Relaxed structures: P63mc CdS(11-20) on Aea2 Si2CN4(100)

2 cells of CdS(11-20) on 3 of Si2CN4(100), with [1-10-1] along [01-3]; the film is strained by +3.1% and +0.9% in the plane and −2.0% along its normal. The learned potential PET-MAD placed the film on the substrate, for up to three pairs of terminations. DFT then relaxed up to 6 Å on each side of the interface, with the rest of the substrate held and the rest of the film rigid, and the same atoms of each slab alone.

The interface (21 C, 36 Cd, 84 N, 36 S and 42 Si atoms), relaxed in r2SCAN+rVV10:
219
Lattice="7.2527 6.9684 0 -7.2527 6.9684 0 0 0 50.4" pbc="T T F"
N -0.733 2.68 7.437
N -3.151 9.649 7.437
N 1.685 9.649 7.437
Si -2.223 2.332 7.931
N -4.987 5.424 7.924
N -0.152 5.425 7.924
N 4.683 5.424 7.924
C -5.122 6.603 7.894
C -0.287 6.603 7.894
C 4.548 6.603 7.894
N -5.366 7.804 7.863
N -0.531 7.804 7.863
N 4.304 7.804 7.863
Si -4.64 9.3 7.931
Si 0.195 9.3 7.931
Si -0.022 3.79 8.454
Si -2.439 10.758 8.454
Si 2.396 10.758 8.454
N -3.172 3.497 8.73
N 1.663 3.497 8.73
N -0.755 10.465 8.73
N -0.738 3.741 10.069
N -3.155 10.709 10.069
N 1.68 10.709 10.069
Si -2.417 4.102 10.188
Si 2.419 4.102 10.188
Si 0.001 11.07 10.188
N -2.688 5.763 10.371
N 2.147 5.763 10.371
N -0.27 12.732 10.371
C -2.635 6.93 10.67
C 2.201 6.93 10.67
C 7.036 6.93 10.67
N -0.228 1.131 10.957
N -2.646 8.1 10.957
N 2.189 8.1 10.957
Si 0.004 2.788 11.296
Si -2.413 9.756 11.296
Si 2.422 9.756 11.296
N -3.163 3.189 11.456
N 1.672 3.189 11.456
N -0.746 10.158 11.456
N -0.737 3.167 12.807
N -3.154 10.136 12.807
N 1.681 10.136 12.807
Si -2.412 2.816 12.961
Si 2.423 2.816 12.961
Si 0.005 9.784 12.961
N -5.109 8.164 13.346
N -0.274 8.164 13.346
N 4.561 8.164 13.346
C -5.077 6.968 13.487
C -0.242 6.968 13.487
C 4.593 6.968 13.487
N -5.109 5.772 13.628
N -0.274 5.772 13.628
N 4.561 5.772 13.628
Si 0.005 4.153 14.013
Si -2.412 11.121 14.013
Si 2.423 11.121 14.013
N -3.154 3.801 14.167
N 1.681 3.801 14.167
N -0.737 10.769 14.167
N -0.737 3.801 15.53
N -3.154 10.769 15.53
N 1.681 10.769 15.53
Si -2.412 4.153 15.685
Si 2.423 4.153 15.685
Si 0.005 11.121 15.685
N -2.692 5.772 16.069
N 2.144 5.772 16.069
N -0.274 12.741 16.069
C -2.66 6.968 16.21
C 2.175 6.968 16.21
C 7.01 6.968 16.21
N -0.274 1.196 16.352
N -2.692 8.164 16.352
N 2.144 8.164 16.352
Si 0.005 2.816 16.736
Si -2.412 9.784 16.736
Si 2.423 9.784 16.736
N -3.154 3.167 16.891
N 1.681 3.167 16.891
N -0.737 10.136 16.891
N -0.737 3.167 18.254
N -3.154 10.136 18.254
N 1.681 10.136 18.254
Si -2.412 2.816 18.408
Si 2.423 2.816 18.408
Si 0.005 9.784 18.408
N -5.109 8.164 18.793
N -0.274 8.164 18.793
N 4.561 8.164 18.793
C -5.077 6.968 18.934
C -0.242 6.968 18.934
C 4.593 6.968 18.934
N -5.109 5.772 19.075
N -0.274 5.772 19.075
N 4.561 5.772 19.075
Si 0.005 4.153 19.46
Si -2.412 11.121 19.46
Si 2.423 11.121 19.46
N -3.154 3.801 19.614
N 1.681 3.801 19.614
N -0.737 10.769 19.614
N -0.719 3.785 20.99
N -3.161 10.729 20.985
N 1.682 10.749 20.954
Si -2.399 4.116 21.142
Si -0.002 11.083 21.139
Si 2.412 4.08 21.155
N 2.234 8.074 21.327
C 2.206 6.876 21.477
N -0.259 12.71 21.52
N -2.72 5.708 21.642
N 2.119 5.688 21.609
C -2.707 6.915 21.748
C 7.018 6.938 21.662
N -0.271 1.166 21.801
N -2.764 8.11 21.874
Si 2.469 9.603 21.963
Si 0.01 2.788 22.217
Si -2.453 9.752 22.223
N -3.132 3.017 22.261
N -0.759 10.042 22.289
N 1.693 3.109 22.373
N 1.684 9.85 23.484
N -0.004 7.649 23.579
N -0.781 3.153 23.726
Si 0.05 9.362 23.667
Si -2.445 2.709 23.845
N -3.149 10.149 23.79
Si 2.415 2.823 23.947
N -5.132 8.057 24.1
C 5.092 6.793 24.238
C -5.221 6.878 24.203
N 4.823 7.98 24.188
N 5.37 5.619 24.344
N -5.404 5.654 24.274
C -0.143 6.656 24.253
Si 2.478 11.099 24.273
N -3.335 3.715 24.908
N -0.331 5.678 24.947
Si -1.999 10.944 24.901
Si -0.015 3.986 25.039
N -0.639 9.943 25.068
N 1.627 3.674 25.159
S 2.786 7.488 26.553
Cd 2.463 5.018 26.725
Cd -1.418 8.565 26.678
S -3.547 7.26 26.782
S -1.007 3.445 26.916
Cd -3.188 4.832 26.877
Cd 5.114 7.992 27.043
S -2.419 11.087 27.007
Cd -5.083 8.277 28.476
S 2.106 10.927 28.468
Cd -0.325 11.738 28.545
S -0.29 0.342 28.573
S -0.328 7.478 28.717
Cd 2.04 8.38 28.77
S 1.929 3.829 28.933
Cd -0.293 4.967 28.957
Cd -4.103 4.851 30.632
Cd 5.767 8.3 30.648
S -1.524 10.868 30.644
S -1.712 3.897 30.73
Cd 3.365 4.845 30.724
S -4.026 7.397 30.681
S 3.361 7.411 30.711
Cd -1.663 8.304 30.721
S -0.34 0.427 32.714
S 2.033 3.914 32.713
Cd -0.362 4.822 32.712
S -0.34 7.396 32.714
Cd -5.214 8.305 32.714
Cd 2.039 8.305 32.714
S 2.033 10.882 32.713
Cd -0.362 11.79 32.712
S -1.594 3.914 34.746
Cd -3.989 4.822 34.746
Cd 3.264 4.822 34.746
S -3.967 7.396 34.748
S 3.286 7.396 34.748
Cd -1.588 8.305 34.748
Cd 5.665 8.305 34.748
S -1.594 10.882 34.746
S -0.34 0.427 36.781
S 2.033 3.914 36.78
Cd -0.362 4.822 36.78
S -0.34 7.396 36.781
Cd -5.214 8.305 36.781
Cd 2.039 8.305 36.781
S 2.033 10.882 36.78
Cd -0.362 11.79 36.78
S -1.581 3.943 38.833
Cd -3.966 4.855 38.762
Cd 3.286 4.855 38.762
S -3.98 7.428 38.829
S 3.273 7.428 38.829
Cd -1.594 8.339 38.765
Cd 5.658 8.339 38.765
S -1.581 10.911 38.833
S -0.374 0.472 40.827
S 2.067 3.955 40.825
S -0.374 7.44 40.827
S 2.067 10.924 40.825
Cd -0.323 4.847 40.91
Cd -5.235 8.33 40.906
Cd 2.018 8.33 40.906
Cd -0.323 11.816 40.91
Cd -3.582 5.168 42.355
Cd 3.671 5.168 42.355
Cd -1.979 8.654 42.361
Cd 5.273 8.654 42.361
S -1.5 4.012 42.966
S -4.06 7.495 42.962
S 3.192 7.495 42.962
S -1.5 10.98 42.966

The strained slab of P63mc CdS(11-20) alone (36 Cd and 36 S atoms), relaxed in r2SCAN+rVV10:
72
Lattice="7.2527 6.9684 0 -7.2527 6.9684 0 0 0 30.24" pbc="T T F"
S -1.496 4.008 6.902
S -4.059 7.49 6.907
S 3.194 7.49 6.907
S -1.497 10.977 6.902
Cd -3.579 5.163 7.511
Cd 3.673 5.163 7.511
Cd -1.977 8.651 7.508
Cd 5.275 8.651 7.508
S -0.371 0.472 9.042
S 2.069 3.954 9.042
Cd -0.32 4.847 8.956
S -0.371 7.44 9.042
Cd -5.232 8.329 8.962
Cd 2.021 8.329 8.962
S 2.069 10.922 9.042
Cd -0.32 11.816 8.956
S -1.579 3.943 11.034
S -3.977 7.427 11.04
S 3.275 7.427 11.04
S -1.579 10.911 11.034
Cd -3.964 4.855 11.103
Cd 3.289 4.855 11.103
Cd -1.592 8.339 11.102
Cd 5.66 8.339 11.102
S -0.338 0.427 13.086
S 2.035 3.913 13.085
Cd -0.36 4.822 13.085
S -0.338 7.396 13.086
Cd -5.212 8.304 13.086
Cd 2.041 8.304 13.086
S 2.035 10.882 13.085
Cd -0.36 11.79 13.085
S -1.592 3.913 15.119
Cd -3.986 4.822 15.118
Cd 3.266 4.822 15.118
S -3.965 7.396 15.12
S 3.288 7.396 15.12
Cd -1.585 8.304 15.12
Cd 5.667 8.304 15.12
S -1.592 10.882 15.119
S -0.338 0.427 17.154
S 2.035 3.913 17.152
Cd -0.36 4.822 17.152
S -0.338 7.396 17.154
Cd -5.212 8.304 17.154
Cd 2.041 8.304 17.154
S 2.035 10.882 17.152
Cd -0.36 11.79 17.152
Cd -3.964 4.854 19.134
Cd 3.288 4.854 19.134
Cd -1.592 8.339 19.137
Cd 5.66 8.339 19.137
S -1.579 3.943 19.206
S -3.978 7.427 19.201
S 3.275 7.427 19.201
S -1.579 10.911 19.206
S -0.372 0.472 21.2
S 2.069 3.955 21.198
S -0.372 7.44 21.2
S 2.069 10.923 21.198
Cd -0.321 4.847 21.283
Cd -5.233 8.33 21.278
Cd 2.02 8.33 21.278
Cd -0.321 11.815 21.283
Cd -3.58 5.168 22.728
Cd 3.673 5.168 22.728
Cd -1.977 8.654 22.733
Cd 5.276 8.654 22.733
S -1.498 4.012 23.338
S -4.058 7.495 23.334
S 3.195 7.495 23.334
S -1.498 10.98 23.338
